Relaxed structures from a DFT study of the reaction MoI2* → MoI* + I* on Mo(110) precovered with 6.2 O per nm²

They can include metastable forms and reference structures, such as a clean host or a free molecule. Learned potentials proposed many of the starting structures, and made any amorphous part.

A slab (Mo64O7), relaxed in rev-vdW-DF2 with the first 32 atoms held:
71
Lattice="10.9074 0 0 -3.6358 10.2836 0 0 0 22.5" pbc="T T F"
Mo 0 0 6
Mo 2.727 0 6
Mo 5.454 0 6
Mo 8.181 0 6
Mo -0.909 2.571 6
Mo 1.818 2.571 6
Mo 4.545 2.571 6
Mo 7.272 2.571 6
Mo -1.818 5.142 6
Mo 0.909 5.142 6
Mo 3.636 5.142 6
Mo 6.363 5.142 6
Mo -2.727 7.713 6
Mo 0 7.713 6
Mo 2.727 7.713 6
Mo 5.454 7.713 6
Mo 0.909 1.285 8.226
Mo 3.636 1.285 8.226
Mo 6.363 1.285 8.226
Mo 9.089 1.285 8.226
Mo 0 3.856 8.226
Mo 2.727 3.856 8.226
Mo 5.454 3.856 8.226
Mo 8.181 3.856 8.226
Mo -0.909 6.427 8.226
Mo 1.818 6.427 8.226
Mo 4.545 6.427 8.226
Mo 7.272 6.427 8.226
Mo -1.818 8.998 8.226
Mo 0.909 8.998 8.226
Mo 3.636 8.998 8.226
Mo 6.363 8.998 8.226
Mo 9.982 2.569 10.441
Mo 6.353 5.165 10.434
Mo 2.728 7.716 10.421
Mo 5.446 7.71 10.438
Mo 8.158 7.709 10.432
Mo 2.71 0 10.509
Mo 1.797 2.584 10.493
Mo 4.528 2.602 10.492
Mo 7.25 2.59 10.469
Mo 9.089 5.138 10.467
Mo 0.909 5.153 10.473
Mo 3.638 5.171 10.457
Mo -0.015 7.706 10.454
Mo 1.807 10.279 10.503
Mo 4.546 10.273 10.492
Mo 7.263 10.278 10.489
Mo 2.632 3.837 12.638
Mo 8.13 3.85 12.572
Mo 4.516 6.419 12.573
Mo -0.981 6.514 12.608
Mo 1.813 6.459 12.648
Mo 7.267 6.45 12.568
Mo 6.283 1.304 12.675
Mo 8.993 1.346 12.676
Mo 0.761 1.39 12.722
Mo -0.172 3.894 12.694
Mo 5.39 3.851 12.687
Mo -1.697 9.024 12.699
Mo 1.023 9.016 12.684
Mo 3.743 8.958 12.699
Mo 6.482 8.987 12.696
Mo 3.561 1.34 12.755
O 0.427 5.49 13.794
O 5.122 10.008 13.828
O 2.189 2.337 13.889
O 5.026 2.283 13.903
O -0.317 9.932 13.893
O 2.437 9.939 13.865
O -3.08 9.988 13.856
